Ca2AgAu5Ga4 (Immm)

This crystal was derived from CaAg3Ga2 (Cmmm; itself a constructed crystal) by replacing 83.3% of the Ag by Au in an ordered pattern.

How was it computed?
Structure relaxed by r2SCAN in a DFT program. Relaxed separately: PBEsol and the machine-learned potential PET-MAD-S 1.6.

Computing times, on virtual CPUs of a shared AMD EPYC server
Method | k-points | One run
r2SCAN | 6×6×6 | 97 s on 1 CPU
PBEsol | 6×6×6 | 71 s on 1 CPU
r2SCAN+SOC | 6×6×6 | 98 s on 4 CPUs
HSE06 | 6×6×6 | 89 s on 12 CPUs
PET-MAD-S 1.6 | n/a | under 1 s on 1 CPU
One run is the wall time to compute the 12-atom cell from scratch, at fixed geometry with those k-points, plus any analysis of its bands, orbitals and charges, which differs between methods.

The density of states is a broadened average over interpolated bands, and can be 20% or more from the value at the Fermi level itself.

What does the calculation predict?
Formation energy (eV/atom): r2SCAN gives −0.458, PBEsol gives −0.458, PET-MAD-S 1.6 gives −0.465
Volume per atom (Å³): r2SCAN gives 19.43, PBEsol gives 19.02, PET-MAD-S 1.6 gives 19.39
Bulk modulus (GPa): PBEsol gives 95, PET-MAD-S 1.6 gives 84
Density of states within 0.4 eV of E_F (states/eV per atom): r2SCAN gives 0.32, PBEsol gives 0.35
Shear modulus (GPa): PBEsol gives 34, PET-MAD-S 1.6 gives 31
Debye temperature from elasticity (K): PBEsol gives 223, PET-MAD-S 1.6 gives 214

It has no band gap in r2SCAN. It has none in HSE06 either.

What is known of its stability?
At 0 K, r2SCAN finds no imaginary vibration at the zone centre, though PET-MAD-S 1.6 finds a vibration that is very soft or unstable. Its r2SCAN energy of mixing from CaAg3Ga2 and CaAu3Ga2 in the Cmmm structure is −13 meV/atom.

Where are the atoms?
Orthorhombic, Immm (No. 71), with a = 5.331 Å, b = 8.918 Å, c = 9.810 Å
Ca 4g (0, 0.257, 0)
Ga 8m (0.247, 0, 0.251)
Au 2c (0, 0, 1/2), 8l (0, 0.254, 0.321)
Ag 2b (1/2, 0, 0)